Crystal record: La2Cu8AlIn (Immm)

La2Cu8AlIn was derived from LaPd4Ga (Cmmm; itself a constructed crystal) by replacing Ga by In, then replacing Pd by Cu, then replacing 50% of the In by Al in an ordered pattern.

Structure relaxed by r2SCAN in the program VASP. Relaxed separately: PBEsol (VASP) and the machine-learned potential SevenNet-0.

Computing times, on virtual CPUs of a shared Intel Xeon server
Method | k-points | One run
r2SCAN (VASP) | 7×7×7 | not given
r2SCAN (GPAW) | 7×7×7 | 13 min on 8 CPUs
PBEsol (VASP) | 7×7×7 | not given
SevenNet-0 | n/a | under 1 s on 1 CPU
One run is the wall time to compute the 12-atom cell from scratch, at fixed geometry with those k-points, plus any analysis of its bands, orbitals and charges, which differs between methods.

The density of states is a broadened average over interpolated bands, and can be 20% or more from the value at the Fermi level itself. The k-mesh alone can make changes of about 3% in the density of states, so its trend here is hardly resolved.

The crystal is orthorhombic (Immm). Its primitive cell in POSCAR format:
La2Cu8AlIn
1.0
-5.2202 0 0
2.6101 -4.5732 4.23
-2.6101 4.5732 4.23
Al In Cu La
1 1 8 2
Direct
0.5 0.25 0.25
0.5 0.75 0.75
0.5092 0.0098 0.4902
0.4908 0.4902 0.0098
0.9897 0.4902 0.0098
0.0103 0.0098 0.4902
0.6775 0.1806 0.8255
0.6775 0.6745 0.3194
0.3225 0.8255 0.1806
0.3225 0.3194 0.6745
0 0.0054 0.0054
0 0.4946 0.4946

Property | r2SCAN | PBEsol | SevenNet-0
Formation energy (eV/atom) | −0.250 | −0.229 | −0.248
Volume per atom (Å³) | 16.83 | 16.43 | 17.13
Bulk modulus (GPa) | n/a | n/a | 91
Density of states within 0.4 eV of E_F (states/eV per atom) | 0.50 | 0.54 | n/a

It has no band gap in r2SCAN.

At 0 K, SevenNet-0 finds no imaginary vibration in a supercell of 24 atoms. Its r2SCAN energy of mixing from LaCu4In and LaCu4Al in the Cmmm structure is +4 meV/atom.